Relaxed surfaces of In3Te4 (R-3m)

Miller indices refer to the conventional cell with roughly a = 4.3 Å, c = 41.5 Å. A slab's termination, or an adsorbate's site, needn't be the most stable one. Unless it was free, the lattice is the bulk crystal's, which may come from another functional.

A (0001) slab with C added as an adsorbate (CIn9Te12), relaxed in RPBE with the first 15 atoms held:
22
Lattice="0 7.4116 0 -6.4186 3.7058 0 0 0 25.0085" pbc="T T F"
Te 0 0 5.758
Te -2.14 3.706 5.758
Te -4.279 7.412 5.758
In -4.279 2.471 7.273
In 0 2.471 7.273
In -2.14 6.176 7.273
Te -2.14 1.235 9.432
Te -4.279 4.941 9.432
Te 0 4.941 9.432
In 0 0 11.254
In -2.14 3.706 11.254
In -4.279 7.412 11.254
Te -4.279 2.471 13.076
Te 0 2.471 13.076
Te -2.14 6.176 13.076
In -2.058 1.188 15.168
In -0.086 4.892 15.177
In -4.28 5.04 15.177
C -4.275 2.468 17.336
Te -6.102 3.523 17.259
Te -2.446 3.524 17.252
Te -4.275 7.768 17.252

A (0001) slab with C added as an adsorbate (CIn9Te12), relaxed in RPBE with the first 15 atoms held:
22
Lattice="0 7.4116 0 -6.4186 3.7058 0 0 0 25.0085" pbc="T T F"
Te 0 0 5.758
Te -2.14 3.706 5.758
Te -4.279 7.412 5.758
In -4.279 2.471 7.273
In 0 2.471 7.273
In -2.14 6.176 7.273
Te -2.14 1.235 9.432
Te -4.279 4.941 9.432
Te 0 4.941 9.432
In 0 0 11.254
In -2.14 3.706 11.254
In -4.279 7.412 11.254
Te -4.279 2.471 13.076
Te 0 2.471 13.076
Te -2.14 6.176 13.076
In -6.143 8.488 14.813
In -2.198 1.387 15.342
In -4.44 4.915 15.342
C -0.929 5.477 16.488
Te -4.355 7.455 16.863
Te -2.242 4.084 17.293
Te -0.378 7.311 17.293

A (0001) slab with C added as an adsorbate (CIn9Te12), relaxed in RPBE with the first 15 atoms held:
22
Lattice="0 7.4116 0 -6.4186 3.7058 0 0 0 25.0085" pbc="T T F"
Te 0 0 5.758
Te -2.14 3.706 5.758
Te -4.279 7.412 5.758
In -4.279 2.471 7.273
In 0 2.471 7.273
In -2.14 6.176 7.273
Te -2.14 1.235 9.432
Te -4.279 4.941 9.432
Te 0 4.941 9.432
In 0 0 11.254
In -2.14 3.706 11.254
In -4.279 7.412 11.254
Te -4.279 2.471 13.076
Te 0 2.471 13.076
Te -2.14 6.176 13.076
In -4.279 4.941 14.499
In -2.14 1.235 15.614
In 0 4.941 15.614
C -4.279 4.941 16.692
Te -6.102 3.889 17.377
Te -2.456 3.889 17.377
Te -4.279 7.046 17.377

A (0001) slab with O added as an adsorbate (In9OTe12), relaxed in RPBE with the first 15 atoms held:
22
Lattice="0 7.4116 0 -6.4186 3.7058 0 0 0 25.0085" pbc="T T F"
Te 0 0 5.758
Te -2.14 3.706 5.758
Te -4.279 7.412 5.758
In -4.279 2.471 7.273
In 0 2.471 7.273
In -2.14 6.176 7.273
Te -2.14 1.235 9.432
Te -4.279 4.941 9.432
Te 0 4.941 9.432
In 0 0 11.254
In -2.14 3.706 11.254
In -4.279 7.412 11.254
Te -4.279 2.471 13.076
Te 0 2.471 13.076
Te -2.14 6.176 13.076
In -2.059 1.222 15.108
In -0.081 4.928 15.108
In -4.279 4.618 15.353
Te -1.996 3.584 16.782
Te -0.144 7.29 16.782
O -4.279 6.048 16.914
Te -4.279 7.976 16.9

A (0001) slab with O added as an adsorbate (In9OTe12), relaxed in RPBE with the first 15 atoms held:
22
Lattice="0 7.4116 0 -6.4186 3.7058 0 0 0 25.0085" pbc="T T F"
Te 0 0 5.758
Te -2.14 3.706 5.758
Te -4.279 7.412 5.758
In -4.279 2.471 7.273
In 0 2.471 7.273
In -2.14 6.176 7.273
Te -2.14 1.235 9.432
Te -4.279 4.941 9.432
Te 0 4.941 9.432
In 0 0 11.254
In -2.14 3.706 11.254
In -4.279 7.412 11.254
Te -4.279 2.471 13.076
Te 0 2.471 13.076
Te -2.14 6.176 13.076
In -2.423 1.399 15.255
In 0 4.613 15.255
In -3.995 5.105 15.255
Te 0 0 16.267
Te -2.14 3.706 16.969
Te -4.279 7.412 16.969
O 0 0 18.124

A (0001) slab with O added as an adsorbate (In9OTe12), relaxed in RPBE with the first 15 atoms held:
22
Lattice="0 7.4116 0 -6.4186 3.7058 0 0 0 25.0085" pbc="T T F"
Te 0 0 5.758
Te -2.14 3.706 5.758
Te -4.279 7.412 5.758
In -4.279 2.471 7.273
In 0 2.471 7.273
In -2.14 6.176 7.273
Te -2.14 1.235 9.432
Te -4.279 4.941 9.432
Te 0 4.941 9.432
In 0 0 11.254
In -2.14 3.706 11.254
In -4.279 7.412 11.254
Te -4.279 2.471 13.076
Te 0 2.471 13.076
Te -2.14 6.176 13.076
O -3.063 3.173 14.576
In -1.512 1.906 15.612
In -3.384 5.149 15.612
In -5.729 9.045 15.605
Te -5.736 4.18 16.932
Te -3.527 7.766 16.932
Te -1.294 4.194 17.345

A (0001) slab with InTe2 beyond the crystal's formula (In7Te10), relaxed in r2SCAN+rVV10:
17
Lattice="4.2791 0 0 -2.1395 3.7058 0 0 0 45.185" pbc="T T F"
Te -2.002 3.61 7.142
In 0.112 2.39 8.577
Te 1.739 1.449 10.696
In -2.108 3.672 12.693
Te -0.022 2.469 14.172
Te 2.141 1.224 17.329
In 2.142 3.694 18.78
Te 0.016 2.44 20.847
In 2.153 1.213 22.593
Te -2.121 3.677 24.339
In 0.01 2.465 26.407
Te 2.15 1.231 27.857
Te 0.012 0.021 31.012
In 0.011 2.431 32.491
Te 2.15 1.686 34.486
In 2.159 3.562 36.608
Te 0.018 2.296 38.043

A (0001) slab with InTe2 beyond the crystal's formula (In10Te14), relaxed in r2SCAN+rVV10:
24
Lattice="4.2791 0 0 0 7.4116 0 0 0 38.1924" pbc="T T F"
Te 0 0.656 7.077
In 2.14 6.728 8.662
In 0 2.309 9.365
Te 0 5.044 9.787
Te 2.14 1.208 10.848
Te 2.14 3.728 13.821
Te 0 7.37 13.866
In 0 2.466 15.263
In 2.14 6.164 15.335
Te 2.14 1.238 17.344
Te 0 4.931 17.35
In 0 0 19.096
In 2.14 3.706 19.096
Te 0 2.481 20.843
Te 2.14 6.174 20.849
In 2.14 1.248 22.857
In 0 4.945 22.93
Te 0 0.041 24.326
Te 2.14 3.684 24.372
Te 2.14 6.203 27.345
Te 0 2.367 28.405
In 0 5.102 28.827
In 2.14 0.684 29.53
Te 0 6.755 31.116
